Relaxed structures: amorphous In70Mg20Sn10 oxide

A learned potential made each cell by melting and quenching, and DFT then relaxed it at 0 K.

A cell of the glass, with its volume free (In28Mg8O58Sn4), relaxed in r2SCAN+rVV10:
98
Lattice="10.9389 0 0 0 10.9389 0 0 0 10.9389" pbc="T T T"
In 5.26 5.759 0.024
O 5.883 0.855 0.572
O 2.953 1.343 0.628
In 1.162 6.038 0.672
Mg 10.477 10.517 0.699
O 8.96 0.855 0.765
O 3.416 6.45 0.815
O 6.851 8.415 0.805
O 10.061 5.804 1.013
Sn 8.557 7.248 0.958
Mg 3.182 8.449 1.037
In 7.444 10.362 1.145
O 1.998 4.102 1.277
O 9.454 8.959 1.538
Mg 1.431 2.147 1.729
O 1.445 7.769 1.888
In 4.319 0.682 2.042
O 5.572 5.009 2.126
O 4.067 9.607 2.34
In 3.538 5.273 2.534
O 8.315 3.361 2.634
O 0.167 10.802 2.55
Mg 9.409 4.959 2.687
O 8.077 6.41 2.672
In 9.207 1.514 2.87
In 0.032 8.694 3.026
O 7.721 0.098 3.163
O 2.692 1.437 3.19
O 0.164 2.408 3.327
O 5.339 1.934 3.469
In 6.57 3.626 3.664
In 6.344 6.742 3.694
O 4.08 6.909 3.804
Sn 1.114 0.689 4.138
O 3.076 4.241 4.244
O 10.553 5.173 4.231
In 3.73 8.924 4.272
Mg 3.735 2.41 4.59
O 6.418 8.629 4.585
O 1.79 9.724 4.608
In 6.492 0.574 4.79
In 1.103 3.949 4.903
O 10.242 8.383 4.895
O 5.846 5.091 4.959
O 7.545 2.36 5.298
O 4.545 10.646 5.274
O 8.004 6.51 5.396
O 10.534 0.372 5.457
O 1.889 1.954 5.637
In 3.838 5.788 5.766
In 8.362 8.535 5.76
In 9.567 5.404 6.032
O 4.587 2.279 6.339
In 0.491 9.479 6.288
O 1.865 5.424 6.385
O 3.914 7.86 6.358
O 7.386 10.435 6.426
In 5.64 9.086 6.543
O 10.822 3.696 6.731
Mg 6.677 5.836 6.757
In 3.402 0.667 6.937
In 0.116 1.664 7.027
In 7.681 2.573 7.34
O 8.068 4.614 7.517
O 4.951 5.265 7.483
O 6.991 7.748 7.47
O 9.712 9.174 7.566
O 1.441 0.2 7.722
O 1.475 8.35 7.703
O 10.316 6.277 7.811
O 4.458 10.01 7.966
In 4.605 3.362 8.113
Mg 8.421 10.558 8.12
O 9.3 1.419 8.224
Sn 1.003 5.026 8.167
In 3.356 8.179 8.558
O 6.252 1.974 8.715
O 2.527 3.861 8.691
Sn 10.832 8.066 8.94
O 3.569 1.419 9.011
In 8.909 5.226 9.448
In 6.878 8.054 9.532
In 5.209 0.13 9.607
O 10.751 4.128 9.571
O 1.324 6.599 9.602
O 4.915 7.328 9.584
O 7.163 10.148 9.575
In 1.934 0.111 9.878
O 9.147 7.512 9.897
O 0.332 9.631 10.128
In 9.774 2.273 10.209
O 8.157 3.454 10.293
O 4.913 3.785 10.349
O 3.33 9.559 10.325
In 2.928 3.109 10.536
Mg 6.499 2.615 10.644
O 7.276 6.093 10.554
O 0.546 1.419 10.92

A cell of the glass, with its volume free (In28Mg8O58Sn4), relaxed in r2SCAN+rVV10:
98
Lattice="10.8148 0 0 0 10.8148 0 0 0 10.8148" pbc="T T T"
Sn 2.029 3.038 0.044
O 3.973 2.676 0.273
O 9.7 7.049 0.283
O 7.984 9.34 0.316
O 6.005 1.129 0.499
In 5.975 3.286 0.735
O 3.49 10.513 0.74
In 1.059 10.656 1.017
In 7.984 0.589 1.083
O 1.567 8.604 1.208
O 5.682 8.213 1.448
Sn 3.611 8.571 1.424
In 10.155 2.886 1.642
In 0.537 6.659 1.558
Mg 8.339 7.862 1.596
O 10.041 0.682 1.767
O 1.411 2.69 1.925
O 8.083 2.792 1.885
O 3.443 6.65 2.021
In 4.885 0.41 2.236
In 5.559 6.279 2.363
O 10.19 4.831 2.462
O 5.779 4.197 2.736
O 7.655 6.364 2.681
O 6.875 0.068 2.842
O 9.472 8.701 2.949
O 3.825 1.827 3.219
O 3.984 9.479 3.243
In 8.075 4.392 3.346
Mg 10.049 10.512 3.42
O 1.201 10.687 3.523
O 0.781 6.795 3.597
In 1.887 1.857 3.835
Mg 2.892 6.556 3.919
O 2.637 4.616 4.123
In 4.424 3.507 4.262
In 0.532 4.719 4.282
O 0.053 2.687 4.391
O 4.987 6.769 4.43
Sn 9.685 7.411 4.378
In 7.242 0.862 4.693
O 7.984 3.023 4.945
O 9.338 5.515 4.945
In 5.018 8.884 4.968
O 9.184 0.207 5.053
In 1.816 9.685 5.25
O 5.58 1.951 5.298
O 2.7 7.721 5.485
O 0.145 8.344 5.686
O 6.523 10.036 5.817
O 2.562 2.272 5.891
O 8.46 7.842 5.992
O 3.676 10.193 6.044
In 10.039 1.875 6.104
O 4.576 4.103 6.307
O 0.78 5.277 6.402
Mg 9.642 9.645 6.442
In 4.873 6.1 6.483
O 0.467 0.025 6.588
In 4.201 1.285 6.743
In 6.663 3.256 6.7
In 9.024 6.038 6.986
Sn 1.426 7.138 6.978
O 5.271 8.003 7.081
In 2.105 3.834 7.21
O 6.877 5.327 7.2
Mg 7.102 8.679 7.183
O 8.375 2.119 7.424
O 0.336 2.509 7.847
O 3.084 6.089 7.752
O 8.517 9.811 8.015
O 5.667 1.917 8.143
O 1.966 8.738 8.068
In 3.94 9.29 8.082
O 10.559 7.146 8.252
In 1.097 0.415 8.506
O 3.217 0.501 8.514
In 7.308 0.659 8.62
O 9.172 4.926 8.68
O 7.442 7.47 9.041
O 5.67 10.118 9.074
In 9.42 2.901 9.208
O 2.598 4.013 9.218
In 7.119 5.422 9.363
In 9.353 8.667 9.607
Mg 10.58 5.708 9.783
In 3.51 5.855 9.868
O 0.307 9.745 9.928
Mg 4.452 0.96 10.028
O 8.788 1.095 10.018
O 7.37 3.542 10.04
Mg 1.619 8.258 9.959
O 3.825 8.051 10.106
In 6.149 8.55 10.306
O 1.29 1.293 10.38
O 1.526 6.307 10.514
O 0.022 3.797 10.612
O 5.414 5.502 10.722

A cell of the glass, with its volume free (In28Mg8O58Sn4), relaxed in r2SCAN+rVV10:
98
Lattice="10.9699 0 0 0 10.9699 0 0 0 10.9699" pbc="T T T"
O 7.777 8.942 0.094
In 1.283 3.136 0.222
O 1.088 5.396 0.294
Mg 4.775 6.743 0.345
O 4.909 4.569 0.362
O 6.731 6.534 0.58
O 4.958 8.853 0.67
O 1.902 8.102 0.757
Mg 10.189 5.778 0.897
O 10.81 10.042 0.891
In 8.889 2.362 1.444
O 8.851 4.508 1.538
In 6.721 4.678 1.545
In 6.276 10.544 1.503
O 10.92 2.211 1.646
O 6.873 2.604 1.741
O 3.578 6.409 1.897
In 7.828 7.714 1.883
O 2.279 10.552 1.872
O 8.365 0.303 1.989
Mg 3.815 4.472 2.009
O 2.502 3.032 2.127
Mg 1.644 6.461 2.088
In 3.446 8.653 2.077
O 9.803 7.266 2.268
Mg 0.3 0.3 2.351
O 4.975 0.557 2.739
O 0.336 5.22 2.865
O 6.963 9.217 3.033
In 3.03 1.071 3.226
O 5.321 4.292 3.222
O 7.43 6.162 3.436
In 0.673 3.311 3.523
In 5.928 2.282 3.569
In 9.32 5.239 3.635
O 10.453 10.174 3.78
O 4.237 8.399 3.906
O 1.049 1.368 3.954
O 1.673 7.547 4.029
In 10.661 8.189 3.978
In 8.407 10.632 4.038
O 9.527 3.247 4.258
Mg 6.171 5.257 4.649
O 4.184 2.081 4.789
In 6.074 8.47 4.82
O 6.912 0.973 4.923
O 2.644 10.703 5.055
O 10.089 6.603 5.237
O 1.678 4.213 5.346
Sn 2.888 8.792 5.373
O 8.059 8.94 5.426
In 0.531 0.195 5.622
Mg 8.446 2.302 5.678
O 6.841 3.703 5.66
O 9.361 0.491 5.916
In 1.209 6.161 5.854
O 6.272 6.703 5.969
In 5.07 0.496 6.131
O 0.705 9.04 6.15
In 3.253 3.255 6.237
Mg 8.36 7.006 6.278
O 4.768 9.399 6.26
O 3.005 7.167 6.508
O 8.717 5.29 7.248
In 8.215 10.111 7.194
O 0.936 1.37 7.338
O 3.951 1.677 7.405
O 4.243 4.684 7.375
Sn 7.106 4.161 7.569
In 4.816 6.831 7.575
O 6.464 0.051 7.816
O 8.413 2.506 7.762
O 8.72 8.097 7.897
O 0.641 6.414 7.956
In 10.75 8.532 7.954
In 10.316 1.606 8.724
In 10.141 5.12 8.708
O 6.341 5.618 8.75
O 5.913 8.198 8.73
O 9.683 10.488 8.717
In 2.525 1.262 8.779
O 5.959 3.091 8.874
In 7.092 1.472 9.245
Sn 4.457 4.334 9.413
O 1.17 8.758 9.361
O 10.852 3.44 9.544
O 3.769 6.357 9.556
In 7.599 7.249 9.633
In 5.126 9.784 9.649
O 2.863 3.162 9.727
O 3.215 10.488 9.725
In 1.772 6.828 9.907
O 1.024 0.996 10.232
O 9.444 6.401 10.162
O 8.838 1.507 10.41
O 6.058 0.367 10.606
Sn 1.582 10.025 10.908
In 9.131 10.432 10.875

A cell of the glass, with its volume free (In28Mg8O58Sn4), relaxed in r2SCAN+rVV10:
98
Lattice="10.8383 0 0 0 10.8383 0 0 0 10.8383" pbc="T T T"
O 1.159 10.448 0.063
O 3.877 10.075 0.274
O 2.125 4.932 0.526
O 0.84 7.846 0.457
In 9.775 3.544 0.567
O 4.866 4.785 0.588
O 8.318 5.027 0.737
Mg 7.399 8.908 0.697
In 4.599 6.845 0.783
In 10.2 0.449 0.937
O 5.93 2.26 0.899
O 8.914 7.69 0.964
Mg 2.289 9.152 1.128
In 4.123 1.109 1.175
O 7.347 10.616 1.426
O 8.875 2.014 1.749
O 6.168 7.796 1.657
O 3.482 7.92 2.148
In 10.616 7.535 2.243
In 7.622 6.396 2.257
Sn 1.998 4.27 2.418
O 3.319 2.695 2.5
O 0.168 3.515 2.504
Mg 4.969 4.036 2.527
In 6.985 1.358 2.696
O 4.94 0.173 2.898
O 10.716 0.322 2.88
Mg 5.203 8.967 3.033
O 0.997 5.987 3.138
O 6.298 5.255 3.156
O 1.125 8.824 3.195
Mg 9.906 2.034 3.486
O 3.435 5.096 3.638
O 9.251 6.568 3.581
O 5.857 2.755 3.766
In 2.562 7.352 3.966
O 6.851 8.535 4.264
O 8.111 0.877 4.384
In 4.245 1.576 4.354
O 8.911 3.582 4.462
In 10.452 4.977 4.512
Mg 6.971 4.184 4.626
Sn 0.433 10.262 4.568
O 4.154 8.534 4.732
O 2.439 0.575 4.868
O 10.651 1.268 5.343
In 8.472 7.395 5.394
O 9.835 8.979 5.396
In 7.22 10.246 5.498
O 1.129 3.981 5.682
In 3.131 4.779 5.761
O 7.067 5.895 5.793
O 5.28 0.321 5.906
In 5.552 7.517 5.923
In 8.615 2.155 6.032
O 2.173 6.686 5.963
O 1.493 9.355 6.016
O 3.696 2.768 6.101
In 3.448 9.973 6.25
In 1.582 1.937 6.258
O 10.115 6.062 6.385
O 6.701 3.058 6.471
In 0.349 7.833 6.792
O 7.24 8.545 6.8
O 4.595 5.822 6.878
O 8.315 0.4 7.263
In 5.173 1.78 7.519
O 9.655 3.129 7.53
In 6.377 4.841 7.504
O 4.368 8.557 7.515
In 0.342 4.47 7.761
Mg 3.202 6.996 7.854
O 3.357 0.358 8.142
O 1.582 2.651 8.2
O 0.399 0.067 8.331
O 2.262 5.23 8.533
In 7.976 9.501 8.474
O 1.412 7.864 8.58
In 9.662 1.444 8.731
O 9.572 8.127 8.699
O 5.214 3.508 8.849
O 6.035 0.436 8.926
O 7.146 5.63 9.212
In 4.725 9.609 9.285
Sn 1.803 1.006 9.427
Mg 0.222 9.236 9.527
O 10.595 5.336 9.744
O 6.601 8.714 9.807
O 8.189 2.664 9.919
In 3.43 3.989 9.853
In 8.85 6.553 9.913
O 3.502 7.152 9.942
Sn 1.529 6.444 10.074
O 9.028 10.623 10.087
O 0.062 2.047 10.464
O 3.058 2.081 10.533
In 6.653 4.013 10.537
In 7.175 0.946 10.561

A cell of the glass, with its volume free (In28Mg8O58Sn4), relaxed in r2SCAN+rVV10:
98
Lattice="10.8509 0 0 0 10.8509 0 0 0 10.8509" pbc="T T T"
In 4.379 1.67 0.114
In 4.999 5.133 0.223
O 5.709 3.18 0.601
In 7.499 6.906 0.743
O 5.276 10.684 0.73
O 9.467 6.295 0.885
Mg 7.248 10.297 0.931
In 2.313 7.074 1.04
O 5.882 8.156 1.359
O 2.798 9.071 1.353
O 1.647 3.827 1.48
O 10.788 1.007 1.741
In 10.368 4.534 1.713
O 3.215 1.442 1.776
O 3.829 5.933 1.819
O 8.403 3.367 1.899
In 0.894 9.971 1.885
O 6.347 5.654 1.975
O 1.093 6.108 2.487
In 4.022 10.502 2.532
O 10.258 8.748 2.707
O 8.017 10.783 2.684
In 1.588 2.092 2.852
Mg 2.616 4.858 3.034
Sn 5.107 7.132 3.029
In 9.142 1.638 3.118
In 7.248 4.462 3.392
O 10.709 3.159 3.472
O 1.972 0.01 3.558
O 9.276 5.451 3.608
In 10.746 7.054 3.846
O 4.638 8.931 3.804
O 5.031 0.896 3.871
In 8.961 9.613 4.181
O 2.535 3.319 4.341
O 3.668 6.064 4.291
O 6.457 6.462 4.427
O 8.259 2.903 4.599
O 1.597 8.109 4.737
O 10.038 0.402 4.825
O 5.682 3.846 4.755
In 4.259 2.343 5.061
Sn 9.853 4.133 5.077
In 5.803 10.449 5.237
O 7.329 9.164 5.368
In 2.14 9.978 5.382
O 9.596 7.775 5.454
O 0.586 5.511 5.633
Mg 7.71 7.257 5.65
Sn 2.544 6.761 5.834
In 5.15 5.588 5.888
Mg 7.026 3.146 6.121
O 8.305 4.938 6.247
O 6.207 1.399 6.41
O 3.966 10.334 6.383
O 10.666 2.931 6.474
Mg 1.749 3.702 6.467
O 4.326 7.416 6.568
In 10.25 0.717 6.865
O 3.175 2.354 6.889
O 3.184 5.074 6.874
In 10.422 6.831 7.173
O 1.238 10.491 7.18
O 5.897 4.401 7.454
O 1.609 7.386 7.536
O 7.294 7.148 7.571
Mg 4.548 8.921 7.668
O 8.492 10.781 7.72
In 3.061 0.639 8.118
Mg 4.335 3.409 8.156
Sn 7.576 5.262 8.223
In 6.819 0.919 8.424
O 1.251 4.269 8.527
O 10.079 8.421 8.504
In 7.986 8.908 8.486
In 10.13 3.536 8.553
O 9.545 5.595 8.617
O 10.702 1.508 8.734
O 7.976 3.184 8.662
Mg 1.237 9.077 8.778
O 6.011 9.63 8.801
O 4.98 1.674 8.948
In 2.582 5.968 8.855
O 3.198 9.521 9.009
O 3.576 4.255 9.792
O 2.464 1.425 9.958
O 6.953 5.417 10.148
O 4.067 6.951 10.119
O 1.231 7.07 10.176
In 1.661 3.25 10.352
O 7.96 0.943 10.549
In 4.58 8.988 10.549
In 10.11 0.851 10.564
In 10.165 7.854 10.575
O 10.247 3.254 10.729
O 8.166 8.711 10.669
O 0.264 9.779 10.675
In 7.689 3.085 10.829

A cell of the glass, with its volume free (In28Mg8O58Sn4), relaxed in r2SCAN+rVV10:
98
Lattice="10.8159 0 0 0 10.8159 0 0 0 10.8159" pbc="T T T"
In 2.914 3.338 0.209
In 8.531 4.515 0.208
In 4.004 7.435 0.167
In 6.592 1.479 0.356
Mg 6.685 9.385 0.407
O 2.204 1.377 0.602
In 1.394 8.783 0.737
O 1.1 4.047 0.848
O 10.211 8.842 0.761
O 10.031 6.083 0.931
O 8.091 0.017 1.005
In 5.431 4.296 1.137
O 7.769 8.03 1.389
In 0.238 2.062 1.5
O 5.525 10.77 1.576
O 7.09 5.339 1.69
In 3.447 0.051 1.779
O 9.416 3.538 1.869
O 6.529 2.746 2.104
O 4.614 7.398 2.098
O 3.647 4.41 2.247
Mg 9.49 7.485 2.327
In 0.118 4.848 2.52
O 2.031 9.521 2.52
In 6.606 7.172 2.94
O 10.365 0.76 3.01
In 8.638 10.328 3.015
Mg 5.791 1.278 3.142
O 3.883 1.424 3.348
O 0.993 3.001 3.347
In 7.923 4.114 3.317
In 3.402 6.373 3.429
O 1.129 6.289 3.476
O 8.625 6.235 3.711
O 9.997 8.793 3.693
In 3.009 3.149 3.887
O 7.269 8.858 4.067
O 7.35 0.831 4.231
Mg 1.114 9.044 4.225
O 9.304 3.161 4.61
O 5.323 6.563 4.568
Sn 0.099 1.726 4.711
O 2.643 7.791 4.848
O 6.582 3.593 4.925
O 3.167 4.867 5.053
In 8.915 7.799 5.295
O 4.394 10.062 5.26
In 6.472 10.173 5.529
O 0.989 10.631 5.463
O 2.023 2.215 5.643
In 1.343 6.263 5.654
Sn 7.904 2.265 5.83
In 5.247 4.868 5.843
O 9.57 1.092 6.018
In 4.2 8.039 6.216
In 2.885 0.245 6.292
O 0.133 8.006 6.29
O 8.355 9.451 6.557
O 0.25 4.792 6.672
O 8.179 6.512 6.806
O 6.552 1.186 6.896
In 10.269 10.219 7.028
O 5.253 6.401 7.35
In 1.777 3.393 7.353
O 8.555 3.438 7.428
O 4.397 3.622 7.385
O 2.543 6.487 7.422
O 5.832 9.129 7.369
O 2.952 9.174 7.58
Sn 9.41 5.318 7.823
O 0.567 1.887 8.073
Mg 7.288 10.442 8.14
O 3.345 0.967 8.279
In 6.826 7.449 8.289
In 1.302 7.96 8.277
Mg 5.131 2.012 8.396
O 8.948 0.501 8.522
In 3.886 5.311 8.544
Sn 9.562 2.348 8.898
O 10.499 6.741 8.935
O 0.486 9.833 8.945
In 4.366 9.926 8.982
O 2.189 4.226 9.213
Mg 1.553 0.784 9.44
O 7.899 5.899 9.431
O 5.99 0.367 9.465
O 10.096 4.227 9.461
O 8.014 8.97 9.475
O 5.505 8.299 9.917
O 7.914 2.731 10.132
Mg 0.743 5.414 10.224
In 9.509 10.376 10.318
O 1.959 7.107 10.423
In 9.044 7.418 10.415
O 10.555 1.349 10.48
O 4.879 2.769 10.49
O 4.447 5.469 10.504
O 3.164 9.608 10.748
